Relaxed point defects in MnP4 (Cc)

Each is one defect in a periodic cell, named by the atoms that it adds and removes. Nearby atoms may have rearranged, and its site needn't be the most stable one. Unless it was free, the lattice is the bulk crystal's, which may come from another functional.

One Mn vacancy (Mn15P64, charge -1), loosely relaxed in r2SCAN:
79
Lattice="-10.1913 0 0.0058 0 10.5035 0 0.7167 0 -10.8353" pbc="T T T"
Mn -4.365 1.048 -10.831
Mn -1.81 6.304 -10.832
P -7.924 2.647 -10.706
P -2.839 2.66 -10.6
P -5.449 4.672 -10.606
P -5.389 7.919 -10.609
P -0.284 7.918 -10.607
P -8.005 9.928 -10.588
P -2.91 9.917 -10.585
P -0.352 4.659 -10.548
P -4.879 0.756 -8.679
P 0.208 0.808 -8.707
P -7.424 6.022 -8.697
P -2.343 6.048 -8.697
P -4.949 4.031 -8.549
P 0.118 3.998 -8.468
P -2.409 9.24 -8.533
P -7.498 9.266 -8.534
Mn -3.416 2.406 -8.429
Mn -5.964 7.664 -8.434
Mn -0.85 7.662 -8.434
P -6.927 0.874 -7.984
P -1.837 0.868 -8
P -9.508 6.123 -7.998
P -4.391 6.15 -8.009
P -6.998 4.053 -7.813
P -1.948 4.079 -7.717
P -9.579 9.331 -7.72
P -4.468 9.287 -7.708
P -3.704 2.585 -6.063
P -6.26 7.831 -6.065
P -1.153 7.836 -6.063
P -6.303 0.51 -5.896
P -1.21 0.527 -5.88
P -8.885 2.553 -5.94
P -8.859 5.775 -5.895
P -3.761 5.775 -5.895
Mn -7.315 4.169 -5.45
Mn -2.201 4.2 -5.404
Mn -4.746 9.438 -5.407
Mn 0.35 9.442 -5.411
P -8.386 0.573 -5.163
P -3.288 0.575 -5.184
P -5.759 2.571 -5.202
P -5.845 5.812 -5.213
P -0.739 5.829 -5.188
P -8.307 7.829 -5.18
P -3.21 7.832 -5.187
P -0.682 2.571 -5.113
P -7.821 4.475 -3.306
P -2.722 4.498 -3.28
P -5.27 9.739 -3.284
P -0.17 9.741 -3.286
P -7.864 1.232 -3.119
P -2.789 1.252 -3.12
P -5.336 6.494 -3.142
P -0.233 6.503 -3.132
Mn -6.319 2.849 -3.025
Mn -1.263 2.862 -2.976
Mn -8.88 8.103 -3.003
Mn -3.786 8.103 -3.01
P -9.88 4.395 -2.567
P -4.771 4.393 -2.583
P -7.318 9.639 -2.556
P -2.224 9.645 -2.569
P -9.939 1.21 -2.302
P -4.845 1.202 -2.298
P -7.398 6.45 -2.315
P -2.295 6.464 -2.3
P -6.592 2.665 -0.665
P -1.502 2.663 -0.618
P -9.143 7.915 -0.632
P -4.053 7.915 -0.638
P -4.094 4.72 -0.467
P -1.554 9.976 -0.454
P -9.186 4.706 -0.446
P -6.648 9.973 -0.45
Mn -10.179 1.054 -0.017
Mn -7.626 6.306 -0.009

One Mn vacancy (Mn15P64, charge -3), loosely relaxed in r2SCAN:
79
Lattice="-10.1913 0 0.0058 0 10.5035 0 0.7167 0 -10.8353" pbc="T T T"
Mn -1.816 6.283 -10.829
P -7.92 2.619 -10.597
P -2.84 2.645 -10.61
P -5.466 4.642 -10.596
P -5.399 7.902 -10.615
P -0.294 7.9 -10.615
P -8.035 9.913 -10.615
P -2.913 9.899 -10.594
P -0.351 4.627 -10.546
P -4.881 0.757 -8.689
P 0.247 0.883 -8.709
P -7.422 6 -8.682
P -2.34 6.044 -8.691
P -7.511 9.271 -8.55
P -4.96 4.02 -8.531
P 0.129 3.972 -8.451
P -2.411 9.24 -8.536
Mn -3.414 2.402 -8.432
Mn -5.969 7.662 -8.431
Mn -0.851 7.657 -8.434
P -6.937 0.9 -8.01
P -1.802 0.873 -8.029
P -9.505 6.116 -7.994
P -4.392 6.146 -8.009
P -6.996 4.043 -7.734
P -1.943 4.072 -7.712
P -4.475 9.283 -7.718
P -9.59 9.374 -7.748
P -3.701 2.593 -6.066
P -6.257 7.846 -6.067
P -1.14 7.85 -6.068
P -6.306 0.535 -5.916
P -1.199 0.545 -5.902
P -8.865 2.607 -5.939
P -8.847 5.789 -5.885
P -3.758 5.789 -5.892
Mn -7.285 4.215 -5.402
Mn -2.203 4.215 -5.408
Mn -4.742 9.45 -5.417
Mn 0.357 9.46 -5.428
P -8.383 0.607 -5.182
P -3.277 0.586 -5.194
P -5.753 2.59 -5.191
P -5.839 5.835 -5.194
P -0.734 5.841 -5.184
P -8.306 7.848 -5.188
P -3.204 7.845 -5.19
P -0.664 2.591 -5.111
P -7.819 4.479 -3.286
P -2.725 4.499 -3.278
P -5.27 9.746 -3.293
P -0.167 9.755 -3.306
P -7.866 1.242 -3.132
P -2.786 1.252 -3.125
P -5.337 6.503 -3.126
P -0.228 6.501 -3.126
Mn -6.306 2.852 -3.013
Mn -1.275 2.87 -2.992
Mn -8.878 8.106 -3.008
Mn -3.787 8.105 -3.014
P -4.773 4.397 -2.571
P -7.322 9.647 -2.566
P -2.223 9.639 -2.576
P -9.879 4.394 -2.548
P -9.938 1.209 -2.303
P -4.846 1.207 -2.303
P -7.403 6.45 -2.297
P -2.295 6.462 -2.294
P -6.629 2.647 -0.671
P -1.499 2.629 -0.637
P -9.149 7.889 -0.632
P -4.061 7.897 -0.632
P -4.104 4.705 -0.455
P -6.66 9.959 -0.456
P -1.553 9.953 -0.464
P -9.18 4.646 -0.421
Mn -0.039 0.97 -0.105
Mn -5.085 1.034 -0.004
Mn -7.633 6.284 0.005

One Mn vacancy (Mn15P64, charge -2, atomic moments summing to 1 μB), loosely relaxed in r2SCAN:
79
Lattice="-10.1913 0 0.0058 0 10.5035 0 0.7167 0 -10.8353" pbc="T T T"
Mn -1.813 6.289 -10.831
P -7.917 2.635 -10.659
P -2.84 2.652 -10.605
P -5.458 4.655 -10.598
P -5.394 7.91 -10.608
P -0.289 7.9 -10.609
P -8.018 9.918 -10.601
P -2.914 9.902 -10.587
P -0.35 4.641 -10.542
P -4.882 0.76 -8.686
P 0.216 0.832 -8.715
P -7.419 6.006 -8.681
P -2.343 6.044 -8.693
P -4.958 4.027 -8.535
P 0.127 3.983 -8.457
P -2.41 9.238 -8.532
P -7.504 9.272 -8.54
Mn -3.416 2.407 -8.431
Mn -5.968 7.666 -8.43
Mn -0.851 7.656 -8.432
P -6.934 0.891 -7.997
P -1.822 0.87 -8.016
P -9.504 6.117 -7.991
P -4.392 6.15 -8.008
P -6.999 4.046 -7.759
P -1.943 4.075 -7.713
P -9.587 9.348 -7.739
P -4.472 9.288 -7.714
P -3.704 2.589 -6.065
P -6.255 7.841 -6.063
P -1.145 7.843 -6.064
P -6.303 0.528 -5.905
P -1.202 0.54 -5.891
P -8.869 2.587 -5.946
P -8.851 5.783 -5.885
P -3.757 5.785 -5.893
Mn -7.293 4.203 -5.412
Mn -2.203 4.206 -5.404
Mn -4.742 9.449 -5.411
Mn 0.355 9.451 -5.425
P -8.385 0.596 -5.177
P -3.279 0.583 -5.189
P -5.755 2.585 -5.191
P -5.838 5.827 -5.2
P -0.737 5.834 -5.186
P -8.305 7.84 -5.186
P -3.206 7.841 -5.191
P -0.665 2.586 -5.114
P -7.823 4.479 -3.292
P -2.726 4.5 -3.278
P -5.27 9.742 -3.288
P -0.168 9.745 -3.303
P -7.862 1.236 -3.128
P -2.787 1.251 -3.121
P -5.339 6.499 -3.131
P -0.232 6.503 -3.13
Mn -6.317 2.853 -3.012
Mn -1.271 2.869 -2.987
Mn -8.878 8.105 -3.006
Mn -3.787 8.102 -3.014
P -9.882 4.398 -2.554
P -4.774 4.395 -2.576
P -7.321 9.643 -2.561
P -2.224 9.636 -2.582
P -9.942 1.212 -2.326
P -4.846 1.206 -2.304
P -7.401 6.45 -2.301
P -2.296 6.462 -2.297
P -6.607 2.653 -0.667
P -1.503 2.651 -0.632
P -9.146 7.9 -0.632
P -4.057 7.9 -0.636
P -4.1 4.712 -0.46
P -1.565 9.948 -0.468
P -6.654 9.965 -0.453
P -9.184 4.675 -0.433
Mn -0.015 1.011 -0.077
Mn -5.078 1.035 -0.003
Mn -7.63 6.295 0.005

One P vacancy (Mn16P63, charge +1), loosely relaxed in r2SCAN:
79
Lattice="-10.1913 0 0.0058 0 10.5035 0 0.7167 0 -10.8353" pbc="T T T"
Mn -4.395 1.062 -10.826
P -7.949 2.669 -10.608
P -2.851 2.66 -10.607
P -5.468 4.667 -10.597
P -0.375 4.665 -10.6
P -5.398 7.923 -10.619
P -0.302 7.924 -10.607
P -8.009 9.931 -10.597
P -2.924 9.926 -10.593
P -4.906 0.759 -8.673
P 0.197 0.757 -8.705
P -7.442 6.008 -8.693
P -2.346 6.011 -8.696
P 0.117 3.996 -8.551
P -4.963 3.985 -8.546
P -7.51 9.248 -8.549
P -2.426 9.242 -8.546
Mn -8.53 2.393 -8.386
Mn -3.421 2.387 -8.423
Mn -5.969 7.645 -8.433
Mn -0.87 7.643 -8.42
P -1.851 0.847 -7.987
P -9.5 6.102 -7.982
P -4.404 6.104 -7.993
P -6.964 0.825 -7.91
P -7.021 4.031 -7.716
P -1.942 4.039 -7.721
P -9.566 9.303 -7.711
P -4.491 9.298 -7.712
P -3.695 2.571 -6.069
P -8.803 2.72 -6.122
P -6.244 7.823 -6.077
P -1.137 7.846 -6.063
P -1.173 0.516 -5.883
P -8.848 5.78 -5.872
P -3.741 5.77 -5.885
P -6.375 0.468 -5.801
Mn -7.298 4.164 -5.4
Mn -2.181 4.191 -5.417
Mn -4.759 9.441 -5.416
Mn 0.322 9.383 -5.422
P -3.272 0.574 -5.188
P -5.771 2.525 -5.197
P -0.623 2.569 -5.171
P -5.813 5.839 -5.176
P -0.727 5.83 -5.171
P -8.294 7.832 -5.179
P -3.201 7.835 -5.178
P -7.82 4.489 -3.272
P -2.707 4.49 -3.287
P -5.255 9.741 -3.272
P -0.16 9.752 -3.293
P -7.859 1.256 -3.215
P -2.778 1.252 -3.132
P -5.328 6.51 -3.12
P -0.231 6.505 -3.117
Mn -6.345 2.854 -3.04
Mn -1.23 2.853 -3.02
Mn -8.877 8.12 -3.025
Mn -3.782 8.108 -3.009
P -9.87 4.393 -2.561
P -4.761 4.401 -2.565
P -2.218 9.646 -2.575
P -7.332 9.678 -2.626
P -9.923 1.222 -2.341
P -4.846 1.209 -2.302
P -7.393 6.469 -2.302
P -2.296 6.463 -2.298
P -6.617 2.666 -0.642
P -1.51 2.659 -0.648
P -9.158 7.925 -0.635
P -4.057 7.918 -0.635
P -4.105 4.724 -0.452
P -6.662 9.987 -0.48
P -1.563 9.984 -0.462
P -9.206 4.728 -0.446
Mn -10.179 1.064 0.004
Mn -7.642 6.306 0.004
Mn -2.543 6.302 0.001

One P vacancy (Mn16P63, charge -1, atomic moments summing to 1.8 μB), loosely relaxed in r2SCAN:
79
Lattice="-10.1913 0 0.0058 0 10.5035 0 0.7167 0 -10.8353" pbc="T T T"
Mn -1.826 6.305 -10.829
P -7.946 2.66 -10.605
P -2.849 2.659 -10.609
P -5.47 4.662 -10.597
P -0.371 4.664 -10.591
P -5.401 7.923 -10.612
P -0.299 7.921 -10.604
P -8.008 9.927 -10.598
P -2.918 9.923 -10.593
P -4.914 0.764 -8.691
P 0.204 0.766 -8.702
P -7.442 6.009 -8.692
P -2.346 6.008 -8.692
P -4.972 3.986 -8.545
P 0.132 3.985 -8.538
P -2.424 9.247 -8.542
P -7.508 9.256 -8.547
Mn -8.516 2.401 -8.432
Mn -3.422 2.391 -8.429
Mn -5.969 7.643 -8.429
Mn -0.872 7.643 -8.419
P -1.849 0.854 -7.983
P -9.5 6.101 -7.979
P -4.407 6.105 -7.989
P -6.954 0.839 -7.924
P -7.035 4.03 -7.712
P -1.939 4.035 -7.715
P -9.564 9.309 -7.708
P -4.491 9.307 -7.716
P -8.798 2.617 -6.054
P -3.72 2.576 -6.065
P -6.238 7.836 -6.063
P -1.133 7.852 -6.054
P -1.177 0.534 -5.877
P -8.847 5.767 -5.875
P -3.746 5.779 -5.881
P -6.43 0.458 -5.806
Mn -7.289 4.194 -5.411
Mn -2.205 4.2 -5.417
Mn -4.723 9.441 -5.423
Mn 0.317 9.386 -5.421
P -3.272 0.583 -5.191
P -5.797 2.513 -5.206
P -0.616 2.598 -5.18
P -5.821 5.835 -5.179
P -0.733 5.824 -5.177
P -8.299 7.833 -5.186
P -3.195 7.838 -5.182
P -7.808 4.495 -3.282
P -2.71 4.491 -3.286
P -5.26 9.743 -3.294
P -0.158 9.759 -3.294
P -7.89 1.254 -3.23
P -2.776 1.253 -3.131
P -5.323 6.511 -3.123
P -0.229 6.505 -3.124
Mn -6.329 2.863 -3.016
Mn -1.231 2.858 -3.01
Mn -8.877 8.117 -3.026
Mn -3.774 8.104 -3.002
P -9.864 4.394 -2.567
P -4.761 4.401 -2.565
P -2.215 9.647 -2.576
P -7.335 9.7 -2.628
P -9.909 1.221 -2.316
P -4.848 1.204 -2.312
P -7.389 6.47 -2.302
P -2.292 6.459 -2.295
P -6.614 2.655 -0.649
P -1.507 2.658 -0.643
P -9.155 7.924 -0.639
P -4.06 7.918 -0.634
P -9.205 4.721 -0.452
P -4.108 4.723 -0.451
P -6.659 9.979 -0.486
P -1.559 9.98 -0.462
Mn -10.189 1.051 0.003
Mn -5.094 1.052 -0.002
Mn -7.642 6.305 0.004

One P vacancy (Mn16P63, charge -3, atomic moments summing to 1.9 μB), loosely relaxed in r2SCAN:
79
Lattice="-10.1913 0 0.0058 0 10.5035 0 0.7167 0 -10.8353" pbc="T T T"
Mn -6.927 6.289 -10.823
Mn -1.828 6.29 -10.82
P -7.944 2.637 -10.639
P -2.844 2.652 -10.604
P -5.474 4.648 -10.584
P -0.367 4.645 -10.582
P -5.4 7.905 -10.604
P -0.302 7.904 -10.604
P -8.021 9.909 -10.608
P -2.911 9.909 -10.591
P -4.89 0.752 -8.696
P 0.233 0.797 -8.691
P -7.449 6.001 -8.677
P -2.349 6.001 -8.683
Mn -8.43 2.416 -8.532
P -4.975 3.979 -8.53
P 0.145 3.971 -8.519
P -7.52 9.254 -8.546
P -2.41 9.254 -8.535
Mn -3.415 2.388 -8.43
Mn -5.971 7.642 -8.43
Mn -0.877 7.641 -8.43
P -6.939 0.861 -7.981
P -1.827 0.871 -7.97
P -9.508 6.094 -7.968
P -4.413 6.104 -7.976
P -7.047 4.009 -7.697
P -1.936 4.033 -7.683
P -9.583 9.314 -7.713
P -4.482 9.297 -7.712
P -1.148 7.863 -6.053
P -3.707 2.593 -6.041
P -6.25 7.856 -6.045
P -6.339 0.523 -5.86
P -1.182 0.611 -5.857
P -8.871 5.729 -5.866
P -3.756 5.805 -5.874
Mn -7.222 4.245 -5.409
Mn -2.246 4.225 -5.391
Mn 0.346 9.434 -5.419
Mn -4.742 9.462 -5.414
P -3.273 0.581 -5.199
P -8.411 0.697 -5.248
P -5.762 2.576 -5.187
P -0.548 2.687 -5.203
P -5.835 5.841 -5.196
P -0.771 5.844 -5.189
P -8.315 7.833 -5.192
P -3.205 7.86 -5.197
P -7.8 4.494 -3.292
P -2.734 4.494 -3.274
P -5.267 9.74 -3.289
P -0.163 9.751 -3.31
P -7.89 1.241 -3.202
P -2.78 1.255 -3.138
P -5.326 6.51 -3.127
P -0.24 6.506 -3.135
Mn -6.329 2.842 -2.993
Mn -1.259 2.873 -3.012
Mn -8.88 8.099 -3.005
Mn -3.773 8.103 -3.005
P -9.878 4.394 -2.587
P -4.781 4.396 -2.566
P -2.218 9.645 -2.582
P -7.325 9.652 -2.585
P -9.939 1.215 -2.327
P -4.841 1.199 -2.306
P -7.393 6.462 -2.295
P -2.3 6.459 -2.291
P -6.609 2.648 -0.657
P -1.508 2.649 -0.652
P -9.156 7.901 -0.64
P -4.059 7.904 -0.634
P -9.207 4.706 -0.474
P -6.658 9.96 -0.472
P -1.557 9.962 -0.468
P -4.115 4.713 -0.449
Mn -0.01 1.013 -0.054
Mn -5.085 1.036 -0.001

One P vacancy (Mn16P63, charge -2, atomic moments summing to 0.9 μB), loosely relaxed in r2SCAN:
79
Lattice="-10.1913 0 0.0058 0 10.5035 0 0.7167 0 -10.8353" pbc="T T T"
Mn 0.71 1.05 -10.826
Mn -1.826 6.304 -10.825
P -7.945 2.654 -10.597
P -2.851 2.658 -10.609
P -5.47 4.656 -10.598
P -0.369 4.663 -10.586
P -5.404 7.928 -10.614
P -0.299 7.92 -10.605
P -8.01 9.93 -10.6
P -2.918 9.922 -10.595
P -4.912 0.761 -8.702
P 0.206 0.766 -8.693
P -7.437 6.006 -8.689
P -2.341 6.005 -8.69
P -7.503 9.259 -8.55
P -4.969 3.983 -8.544
P 0.138 3.98 -8.53
P -2.421 9.247 -8.544
Mn -8.512 2.398 -8.426
Mn -3.418 2.39 -8.429
Mn -5.965 7.641 -8.43
Mn -0.867 7.642 -8.418
P -1.847 0.854 -7.977
P -9.495 6.098 -7.973
P -4.402 6.104 -7.986
P -6.939 0.839 -7.925
P -7.032 4.024 -7.704
P -1.936 4.032 -7.706
P -9.559 9.309 -7.703
P -4.483 9.307 -7.71
P -3.73 2.576 -6.058
P -6.224 7.847 -6.053
P -8.79 2.603 -6.009
P -1.13 7.849 -6.048
P -1.175 0.539 -5.869
P -8.84 5.767 -5.868
P -3.739 5.779 -5.878
P -6.443 0.433 -5.823
Mn -7.281 4.201 -5.405
Mn -2.205 4.202 -5.41
Mn -4.685 9.427 -5.418
Mn 0.313 9.384 -5.416
P -3.27 0.579 -5.193
P -5.808 2.485 -5.212
P -0.615 2.608 -5.174
P -5.816 5.837 -5.179
P -0.731 5.82 -5.176
P -8.294 7.84 -5.185
P -3.19 7.84 -5.185
P -7.951 1.278 -3.311
P -7.803 4.496 -3.278
P -2.715 4.492 -3.281
P -5.27 9.745 -3.313
P -0.164 9.768 -3.289
P -2.783 1.256 -3.13
P -5.321 6.511 -3.122
P -0.231 6.505 -3.121
Mn -6.324 2.873 -3.026
Mn -1.238 2.863 -3.004
Mn -8.883 8.121 -3.026
Mn -3.778 8.105 -2.998
P -7.354 9.732 -2.656
P -9.864 4.393 -2.564
P -4.77 4.391 -2.577
P -2.221 9.65 -2.575
P -9.906 1.231 -2.295
P -4.861 1.206 -2.324
P -7.39 6.476 -2.305
P -2.296 6.462 -2.296
P -6.618 2.651 -0.665
P -1.51 2.658 -0.64
P -9.155 7.925 -0.641
P -4.062 7.917 -0.637
P -4.11 4.72 -0.458
P -6.664 9.984 -0.506
P -1.56 9.98 -0.461
P -9.204 4.717 -0.45
Mn -5.089 1.049 -0.01
Mn -7.64 6.303 0.004

One P vacancy (Mn16P63, charge -4, atomic moments summing to 0.9 μB), loosely relaxed in r2SCAN:
79
Lattice="-10.1913 0 0.0058 0 10.5035 0 0.7167 0 -10.8353" pbc="T T T"
Mn -6.928 6.284 -10.819
Mn -1.834 6.29 -10.823
P -7.942 2.634 -10.642
P -2.845 2.652 -10.601
P -5.48 4.639 -10.576
P -0.366 4.646 -10.576
P -5.405 7.901 -10.6
P -0.306 7.903 -10.607
P -8.026 9.91 -10.606
P -2.915 9.908 -10.588
P -4.9 0.757 -8.691
P 0.244 0.815 -8.68
P -7.441 5.984 -8.669
P -2.347 5.997 -8.681
Mn -8.419 2.418 -8.604
P 0.181 3.95 -8.516
P -5 3.971 -8.519
P -7.52 9.264 -8.54
P -2.411 9.253 -8.533
Mn -3.417 2.388 -8.43
Mn -5.973 7.644 -8.423
Mn -0.877 7.639 -8.433
P -6.959 0.893 -7.991
P -1.82 0.875 -7.97
P -9.501 6.087 -7.97
P -4.414 6.098 -7.976
P -7.095 3.966 -7.681
P -1.92 4.029 -7.688
P -9.584 9.322 -7.715
P -4.487 9.3 -7.713
P -1.146 7.864 -6.057
P -3.703 2.592 -6.041
P -6.246 7.858 -6.04
P -6.347 0.528 -5.861
P -1.179 0.611 -5.86
P -8.858 5.727 -5.867
P -3.752 5.807 -5.874
Mn -2.241 4.228 -5.396
Mn -7.206 4.259 -5.404
Mn 0.346 9.434 -5.417
Mn -4.739 9.463 -5.412
P -3.269 0.581 -5.199
P -8.419 0.712 -5.246
P -5.761 2.575 -5.192
P -0.535 2.677 -5.188
P -5.831 5.84 -5.191
P -0.765 5.846 -5.194
P -8.314 7.833 -5.19
P -3.202 7.863 -5.196
P -7.799 4.493 -3.301
P -2.733 4.494 -3.277
P -5.267 9.743 -3.29
P -0.163 9.755 -3.31
P -7.887 1.241 -3.203
P -2.778 1.256 -3.137
P -5.326 6.512 -3.121
P -0.242 6.508 -3.14
Mn -6.319 2.844 -2.994
Mn -1.263 2.873 -3.01
Mn -8.881 8.102 -3.002
Mn -3.772 8.105 -3.002
P -9.879 4.402 -2.587
P -4.781 4.398 -2.565
P -2.217 9.644 -2.579
P -7.326 9.656 -2.582
P -9.938 1.216 -2.321
P -4.839 1.199 -2.305
P -7.395 6.459 -2.292
P -2.3 6.46 -2.293
P -6.615 2.649 -0.676
P -1.508 2.651 -0.652
P -9.155 7.899 -0.635
P -4.064 7.905 -0.631
P -9.209 4.7 -0.485
P -6.661 9.958 -0.468
P -1.558 9.964 -0.463
P -4.12 4.712 -0.445
Mn -0.02 1.005 -0.061
Mn -5.089 1.037 0

One interstitial Mn atom (Mn17P64, charge +1, atomic moments summing to 4.1 μB), loosely relaxed in r2SCAN:
81
Lattice="-10.1913 0 0.0058 0 10.5035 0 0.7167 0 -10.8353" pbc="T T T"
P -7.939 2.662 -10.615
P -2.844 2.662 -10.617
P -5.462 4.659 -10.597
P -0.374 4.656 -10.608
P -5.39 7.909 -10.643
P -0.304 7.913 -10.601
P -8.005 9.941 -10.632
P -2.917 9.918 -10.609
P -4.874 0.787 -8.702
P 0.186 0.802 -8.728
P -7.451 5.995 -8.721
P -2.35 5.996 -8.706
P 0.107 3.937 -8.57
P -2.425 9.257 -8.558
P -7.382 9.363 -8.635
P -4.966 3.99 -8.546
Mn -5.921 7.666 -8.458
Mn -8.513 2.401 -8.43
Mn -3.412 2.403 -8.434
Mn -0.89 7.642 -8.415
P -6.913 0.905 -7.986
P -1.87 0.874 -7.999
P -9.565 6.049 -7.997
P -4.391 6.088 -7.972
P -7.026 4.048 -7.703
P -1.937 4.033 -7.715
P -4.463 9.32 -7.72
P 0.441 9.378 -7.709
Mn -8.258 7.836 -7.263
P -8.79 2.579 -6.056
P -3.695 2.589 -6.059
P -6.23 7.822 -5.974
P -1.166 7.827 -6.043
P -6.298 0.522 -5.88
P -1.214 0.531 -5.886
P -8.84 5.736 -5.856
P -3.735 5.762 -5.872
Mn -7.275 4.182 -5.409
Mn -2.175 4.195 -5.416
Mn -4.738 9.44 -5.424
Mn 0.332 9.454 -5.427
P -8.379 0.575 -5.19
P -3.282 0.584 -5.185
P -5.743 2.575 -5.178
P -0.648 2.582 -5.187
P -5.809 5.795 -5.174
P -0.729 5.833 -5.17
P -3.203 7.825 -5.172
P -8.282 7.817 -5.014
P -7.807 4.477 -3.276
P -2.712 4.484 -3.285
P -5.258 9.738 -3.287
P -0.17 9.743 -3.283
P -7.873 1.249 -3.131
P -2.779 1.249 -3.128
P -5.319 6.493 -3.117
P -0.241 6.494 -3.099
Mn -6.324 2.846 -3.012
Mn -1.23 2.849 -3.02
Mn -3.782 8.105 -3.009
Mn -8.884 8.098 -2.938
P -9.864 4.382 -2.57
P -4.765 4.38 -2.571
P -2.222 9.641 -2.578
P -7.311 9.651 -2.568
P -9.939 1.211 -2.309
P -4.84 1.206 -2.302
P -7.38 6.439 -2.287
P -2.303 6.452 -2.298
P -1.513 2.657 -0.659
P -6.602 2.657 -0.642
P -9.152 7.91 -0.598
P -4.05 7.909 -0.645
P -9.206 4.71 -0.461
P -4.107 4.718 -0.46
P -6.644 9.981 -0.479
P -1.557 9.97 -0.465
Mn -10.187 1.056 -0.008
Mn -5.087 1.05 -0.003
Mn -7.636 6.289 -0.009
Mn -2.543 6.296 0.001

One interstitial Mn atom (Mn17P64, charge +3), loosely relaxed in r2SCAN:
81
Lattice="-10.1913 0 0.0058 0 10.5035 0 0.7167 0 -10.8353" pbc="T T T"
Mn -4.371 1.044 -10.829
Mn -1.845 6.332 -10.822
P -7.945 2.662 -10.605
P -2.849 2.666 -10.608
P -0.365 4.647 -10.608
P -5.476 4.666 -10.604
P -5.468 7.907 -10.586
P -0.285 7.926 -10.635
P -8.021 9.917 -10.593
P -2.894 9.956 -10.589
Mn -3.545 7.716 -9.269
P -4.899 0.753 -8.704
P 0.205 0.769 -8.699
P -7.461 5.995 -8.703
P -2.255 5.968 -8.712
P -4.982 3.987 -8.564
P 0.124 3.992 -8.551
Mn -0.894 7.657 -8.462
P -7.537 9.258 -8.539
P -2.276 9.333 -8.546
Mn -8.523 2.4 -8.423
Mn -3.421 2.396 -8.426
Mn -6.007 7.648 -8.392
P -6.96 0.856 -7.978
P -9.504 6.098 -7.971
P -1.848 0.923 -7.95
P -4.485 6.095 -7.939
P -7.042 4.042 -7.708
P -1.958 4.003 -7.683
P -9.582 9.312 -7.7
P -4.512 9.289 -7.696
P -8.793 2.588 -6.045
P -3.71 2.587 -6.049
P -6.262 7.842 -6.033
P -1.154 7.845 -6.048
P -6.305 0.527 -5.875
P -1.201 0.539 -5.858
P -8.85 5.777 -5.869
P -3.751 5.78 -5.863
Mn -7.288 4.198 -5.417
Mn -2.195 4.202 -5.418
Mn -4.74 9.436 -5.404
Mn 0.351 9.451 -5.424
P -8.378 0.579 -5.177
P -3.285 0.584 -5.181
P -5.755 2.585 -5.181
P -0.648 2.591 -5.174
P -5.843 5.83 -5.18
P -0.737 5.834 -5.186
P -8.309 7.84 -5.177
P -3.206 7.84 -5.194
P -7.816 4.481 -3.287
P -2.722 4.478 -3.282
P -5.268 9.754 -3.281
P -0.161 9.751 -3.292
P -7.875 1.253 -3.118
P -2.783 1.26 -3.128
P -5.344 6.489 -3.125
P -0.229 6.507 -3.13
Mn -6.329 2.852 -3.009
Mn -1.236 2.858 -3.014
Mn -8.882 8.109 -3.008
Mn -3.786 8.104 -2.998
P -9.871 4.391 -2.581
P -4.777 4.385 -2.583
P -7.319 9.64 -2.568
P -2.215 9.658 -2.593
P -9.939 1.212 -2.3
P -4.844 1.212 -2.301
P -7.412 6.451 -2.311
P -2.297 6.452 -2.326
P -1.517 2.657 -0.655
P -9.148 7.912 -0.651
P -3.955 7.893 -0.705
P -6.607 2.662 -0.65
P -9.21 4.713 -0.47
P -4.121 4.71 -0.474
P -1.536 9.977 -0.486
P -6.648 9.988 -0.447
Mn -0.006 1.048 0
Mn -7.654 6.303 0

One interstitial Mn atom (Mn17P64, charge -1, atomic moments summing to 1.8 μB), loosely relaxed in r2SCAN:
81
Lattice="-10.1913 0 0.0058 0 10.5035 0 0.7167 0 -10.8353" pbc="T T T"
P -7.945 2.652 -10.615
P -2.844 2.655 -10.619
P -0.373 4.642 -10.613
P -5.48 4.655 -10.612
P -5.392 7.877 -10.589
P -0.304 7.903 -10.598
P -7.992 9.912 -10.606
P -2.922 9.905 -10.6
P -4.869 0.789 -8.688
P 0.192 0.801 -8.717
P -7.457 6.048 -8.715
P -2.351 5.995 -8.703
P 0.104 3.956 -8.568
P -7.364 9.337 -8.601
P -4.974 4.017 -8.548
P -2.423 9.271 -8.542
Mn -8.518 2.405 -8.427
Mn -3.419 2.413 -8.436
Mn -0.908 7.643 -8.417
Mn -5.836 7.714 -8.406
P -6.914 0.903 -7.988
P -1.866 0.889 -7.999
P -9.54 6.072 -7.996
P -4.392 6.127 -7.985
P -1.936 4.033 -7.721
P -7.035 4.081 -7.718
P -4.461 9.32 -7.704
P 0.442 9.372 -7.706
Mn -8.26 7.868 -7.238
P -8.782 2.586 -6.057
P -3.694 2.593 -6.058
P -6.21 7.848 -6.003
P -1.165 7.829 -6.044
P -6.293 0.521 -5.88
P -1.208 0.534 -5.888
P -8.849 5.738 -5.86
P -3.742 5.768 -5.882
Mn -7.27 4.185 -5.413
Mn -2.182 4.201 -5.412
Mn -4.713 9.46 -5.405
Mn 0.32 9.464 -5.425
P -8.382 0.574 -5.194
P -3.276 0.592 -5.184
P -5.748 2.584 -5.192
P -0.651 2.591 -5.202
P -5.812 5.818 -5.182
P -0.727 5.831 -5.171
P -3.201 7.827 -5.179
P -8.279 7.8 -5.036
P -7.807 4.479 -3.289
P -2.713 4.478 -3.284
P -5.26 9.733 -3.285
P -0.182 9.737 -3.288
P -7.875 1.242 -3.13
P -2.781 1.246 -3.123
P -5.33 6.492 -3.123
P -0.24 6.492 -3.099
Mn -6.321 2.839 -3.018
Mn -1.229 2.838 -3.032
Mn -8.894 8.107 -2.956
Mn -3.778 8.097 -3.012
P -9.867 4.372 -2.576
P -4.771 4.383 -2.576
P -7.314 9.642 -2.561
P -2.227 9.636 -2.57
P -9.941 1.199 -2.304
P -4.845 1.199 -2.298
P -7.393 6.439 -2.297
P -2.302 6.448 -2.297
P -1.513 2.645 -0.662
P -6.605 2.644 -0.643
P -9.149 7.893 -0.617
P -4.067 7.898 -0.647
P -9.203 4.698 -0.47
P -4.114 4.708 -0.462
P -6.638 9.951 -0.468
P -1.561 9.96 -0.457
Mn -7.66 6.25 -0.062
Mn -10.184 1.039 -0.002
Mn -5.085 1.043 0
Mn -2.546 6.282 -0.006
